Relaxed structures: F-43m CdSe(110) on I4/mmm Dy2O2Te(103)

4 cells of CdSe(110) on 3 of Dy2O2Te(103), with [1-11] along [3-3-1]; the film is strained by −1.5% and −4.3% in the plane and +3.4% along its normal. The learned potential PET-MAD placed the film on the substrate, for up to three pairs of terminations. DFT then relaxed up to 6 Å on each side of the interface, with the rest of the substrate held and the rest of the film rigid, and the same atoms of each slab alone.

The interface (44 Cd, 48 Dy, 48 O, 44 Se and 24 Te atoms), relaxed in r2SCAN+rVV10:
208
Lattice="-5.8478 -8.5114 0 5.8478 -8.5114 0 0 0 60.48" pbc="T T F"
O -1.948 -10.447 7.313
O 1.951 -10.447 7.313
O 0.001 -1.936 7.313
Te -0.007 -15.271 7.973
Dy -3.901 -9.66 8.03
Dy -0.003 -9.66 8.03
Dy 3.896 -9.66 8.03
Te -1.957 -6.76 7.973
Te 1.942 -6.76 7.973
Dy -1.951 -12.55 8.095
Dy 1.947 -12.55 8.095
Dy -0.002 -4.039 8.095
O -0.001 -11.735 8.755
O -1.95 -3.223 8.755
O 1.948 -3.223 8.755
O -1.949 -13.018 10.213
O 1.949 -13.018 10.213
O 0 -4.506 10.213
Te -1.947 -9.447 10.816
Te 1.951 -9.447 10.816
Dy -3.9 -6.677 10.776
Dy -0.001 -6.677 10.776
Dy 3.897 -6.677 10.776
Te 0.002 -0.936 10.816
Dy -0.001 -12.256 10.958
Dy -1.95 -3.745 10.958
Dy 1.948 -3.745 10.958
O 0 -14.386 11.566
O -1.949 -5.875 11.566
O 1.949 -5.875 11.566
O -3.898 -7.216 12.968
O 0 -7.216 12.968
O 3.899 -7.216 12.968
Dy -3.899 -9.344 13.638
Dy 0 -9.344 13.638
Dy 3.899 -9.344 13.638
Dy 0 -14.939 13.713
Te -1.949 -12.142 13.676
Te 1.949 -12.142 13.676
Dy -1.949 -6.428 13.713
Dy 1.949 -6.428 13.713
Te 0 -3.63 13.676
O -1.949 -8.556 14.384
O 1.949 -8.556 14.384
O 0 -0.044 14.384
O -3.898 -9.895 15.8
O 0 -9.895 15.8
O 3.898 -9.895 15.8
Dy 0 -12.023 16.471
Dy -1.949 -9.106 16.546
Dy 1.949 -9.106 16.546
Te -3.898 -6.309 16.508
Te 0 -6.309 16.508
Te 3.899 -6.309 16.508
Dy -1.949 -3.511 16.471
Dy 1.949 -3.511 16.471
Dy 0 -0.595 16.546
O -1.949 -11.234 17.217
O 1.949 -11.234 17.217
O 0 -2.723 17.217
O 0 -12.573 18.633
O -1.949 -4.062 18.633
O 1.949 -4.062 18.633
Dy 0 -14.701 19.304
Te -3.899 -8.987 19.341
Te 0 -8.987 19.341
Te 3.899 -8.987 19.341
Dy -1.949 -6.19 19.304
Dy 1.949 -6.19 19.304
Dy -1.949 -11.785 19.379
Dy 1.949 -11.785 19.379
Dy 0 -3.273 19.379
O -1.949 -13.913 20.049
O 1.949 -13.913 20.049
O 0 -5.401 20.049
O 0 -15.252 21.466
O -1.949 -6.74 21.466
O 1.949 -6.74 21.466
Dy -1.949 -8.868 22.136
Dy 1.949 -8.868 22.136
Dy 0 -0.357 22.136
Te 0 -11.666 22.174
Dy -3.899 -5.952 22.211
Dy 0 -5.952 22.211
Dy 3.898 -5.952 22.211
Te -1.949 -3.154 22.174
Te 1.949 -3.154 22.174
O -3.898 -8.08 22.882
O 0 -8.08 22.882
O 3.898 -8.08 22.882
O -1.945 -9.397 24.319
O 1.954 -9.433 24.293
O -0.002 -0.953 24.257
Te 0 -14.284 24.937
Dy -1.94 -11.525 24.926
Dy 1.94 -11.558 24.974
Dy 3.927 -8.654 25.044
Dy 0.019 -8.618 25.043
Te 1.917 -5.811 24.99
Dy 0 -3.069 24.967
Dy -3.934 -8.633 25.056
Te -1.953 -5.944 25.234
O -3.917 -10.774 25.669
O 3.903 -10.809 25.703
O 0.016 -10.741 25.708
O -1.968 -12.038 27.082
O 1.972 -12.086 27.169
O -0.015 -3.608 27.192
Dy -1.933 -14.172 27.629
Te -0.012 -16.976 27.653
Te 2.07 -8.419 27.723
Dy -3.906 -11.254 27.82
Dy 1.852 -14.194 27.927
Dy 0 -11.305 27.865
Dy 3.904 -11.251 27.858
Dy -0.003 -5.65 28.044
Te -1.89 -8.67 28.137
O -0.093 -13.414 28.398
O 2.063 -4.877 28.572
O -1.978 -4.823 28.771
Se 1.34 -11.134 30.556
Cd 2.222 -8.666 30.61
Se 0.858 -2.344 30.552
Cd -3.151 -8.874 30.665
Se -4.474 -6.639 30.696
Se 0.495 -6.7 30.781
Cd -2.766 -4.695 30.916
Cd 2.06 -4.647 30.921
Cd -0.25 -15.138 32.726
Se -1.862 -13.056 32.709
Cd -0.146 -11.034 32.725
Se 3.937 -8.68 32.688
Se -1.8 -8.989 32.93
Cd -0.275 -2.205 32.922
Cd -0.439 -6.776 33.21
Se -1.64 -4.442 33.192
Cd 2.718 -8.835 35.035
Cd 2.716 -4.516 35.029
Se 1.046 -15.209 35.053
Se 1.075 -10.895 35.074
Cd -3.222 -8.798 35.123
Se 1.126 -2.417 35.125
Cd 2.518 -13.056 35.187
Se 1.223 -6.681 35.2
Cd -0.287 -15.184 37.333
Se -1.814 -13.056 37.332
Cd -0.287 -10.928 37.333
Se -1.814 -8.8 37.332
Se 4.034 -8.8 37.332
Cd -0.287 -6.673 37.333
Se -1.814 -4.545 37.332
Cd -0.287 -2.417 37.333
Se 1.11 -15.184 39.566
Cd 2.637 -13.056 39.567
Se 1.11 -10.928 39.566
Cd -3.211 -8.801 39.567
Cd 2.637 -8.801 39.567
Se 1.11 -6.672 39.566
Cd 2.637 -4.545 39.567
Se 1.11 -2.417 39.566
Cd -0.287 -15.184 41.801
Se -1.814 -13.056 41.799
Cd -0.287 -10.928 41.801
Se -1.814 -8.8 41.799
Se 4.034 -8.8 41.799
Cd -0.287 -6.673 41.801
Se -1.814 -4.545 41.799
Cd -0.287 -2.417 41.801
Se 1.11 -15.184 44.033
Cd 2.637 -13.056 44.034
Se 1.11 -10.928 44.033
Cd -3.211 -8.801 44.034
Cd 2.637 -8.801 44.034
Se 1.11 -6.672 44.033
Cd 2.637 -4.545 44.034
Se 1.11 -2.417 44.033
Cd -0.287 -15.184 46.268
Se -1.814 -13.056 46.267
Cd -0.287 -10.928 46.268
Se -1.814 -8.8 46.267
Se 4.034 -8.8 46.267
Cd -0.287 -6.673 46.268
Se -1.814 -4.545 46.267
Cd -0.287 -2.417 46.268
Cd 2.592 -13.053 48.446
Cd -3.256 -8.797 48.446
Cd 2.592 -8.797 48.446
Cd 2.592 -4.541 48.446
Se 1.059 -15.18 48.538
Se 1.059 -10.924 48.538
Se 1.059 -6.668 48.538
Se 1.059 -2.413 48.538
Se -1.811 -13.047 50.653
Se -1.811 -8.791 50.653
Se 4.037 -8.791 50.653
Se -1.811 -4.536 50.653
Cd -0.277 -15.174 50.855
Cd -0.277 -10.919 50.855
Cd -0.277 -6.663 50.855
Cd -0.277 -2.407 50.855
Cd 2.164 -13.043 52.427
Cd -3.683 -8.787 52.427
Cd 2.164 -8.787 52.427
Cd 2.164 -4.532 52.427
Se 0.927 -15.172 53.174
Se 0.927 -10.916 53.174
Se 0.927 -6.66 53.174
Se 0.927 -2.405 53.174

The strained slab of F-43m CdSe(110) alone (44 Cd and 44 Se atoms), relaxed in r2SCAN+rVV10:
88
Lattice="-5.8478 -8.5114 0 5.8478 -8.5114 0 0 0 35.84" pbc="T T F"
Se 0.941 -15.179 6.546
Se 0.941 -10.923 6.546
Se 0.941 -6.668 6.546
Se 0.941 -2.412 6.546
Cd 2.175 -13.05 7.294
Cd -3.673 -8.795 7.294
Cd 2.175 -8.795 7.294
Cd 2.175 -4.539 7.294
Cd -0.267 -15.182 8.865
Cd -0.267 -10.926 8.865
Cd -0.267 -6.67 8.865
Cd -0.267 -2.415 8.865
Se -1.803 -13.055 9.068
Se -1.803 -8.799 9.068
Se 4.044 -8.799 9.068
Se -1.803 -4.543 9.068
Se 1.072 -15.187 11.181
Se 1.072 -10.931 11.181
Se 1.072 -6.676 11.181
Se 1.072 -2.42 11.181
Cd 2.603 -13.06 11.274
Cd -3.245 -8.804 11.274
Cd 2.603 -8.804 11.274
Cd 2.603 -4.548 11.274
Cd -0.274 -15.192 13.453
Se -1.8 -13.063 13.452
Cd -0.273 -10.936 13.453
Se -1.8 -8.808 13.452
Se 4.047 -8.808 13.452
Cd -0.274 -6.68 13.453
Se -1.8 -4.552 13.452
Cd -0.273 -2.425 13.453
Se 1.124 -15.191 15.686
Cd 2.65 -13.064 15.687
Se 1.123 -10.936 15.686
Cd -3.197 -8.808 15.687
Cd 2.65 -8.808 15.687
Se 1.123 -6.68 15.686
Cd 2.65 -4.552 15.687
Se 1.123 -2.424 15.686
Cd -0.274 -15.192 17.921
Se -1.8 -13.063 17.919
Cd -0.273 -10.936 17.921
Se -1.8 -8.808 17.919
Se 4.047 -8.808 17.919
Cd -0.274 -6.68 17.921
Se -1.8 -4.552 17.919
Cd -0.273 -2.425 17.921
Se 1.124 -15.191 20.153
Cd 2.65 -13.064 20.154
Se 1.123 -10.936 20.153
Cd -3.197 -8.808 20.154
Cd 2.65 -8.808 20.154
Se 1.123 -6.68 20.153
Cd 2.65 -4.552 20.154
Se 1.123 -2.424 20.153
Cd -0.274 -15.192 22.388
Se -1.8 -13.063 22.387
Cd -0.273 -10.936 22.388
Se -1.8 -8.808 22.387
Se 4.047 -8.808 22.387
Cd -0.274 -6.68 22.388
Se -1.8 -4.552 22.387
Cd -0.273 -2.425 22.388
Cd 2.606 -13.06 24.566
Cd -3.242 -8.804 24.566
Cd 2.606 -8.804 24.566
Cd 2.606 -4.549 24.566
Se 1.073 -15.187 24.658
Se 1.073 -10.932 24.658
Se 1.073 -6.676 24.658
Se 1.073 -2.42 24.658
Se -1.797 -13.055 26.774
Se -1.797 -8.799 26.774
Se 4.05 -8.799 26.774
Se -1.797 -4.543 26.774
Cd -0.263 -15.182 26.975
Cd -0.263 -10.926 26.975
Cd -0.263 -6.67 26.975
Cd -0.264 -2.415 26.975
Cd 2.178 -13.05 28.547
Cd -3.67 -8.795 28.547
Cd 2.178 -8.795 28.547
Cd 2.178 -4.539 28.547
Se 0.94 -15.179 29.294
Se 0.94 -10.924 29.294
Se 0.94 -6.668 29.294
Se 0.94 -2.412 29.294
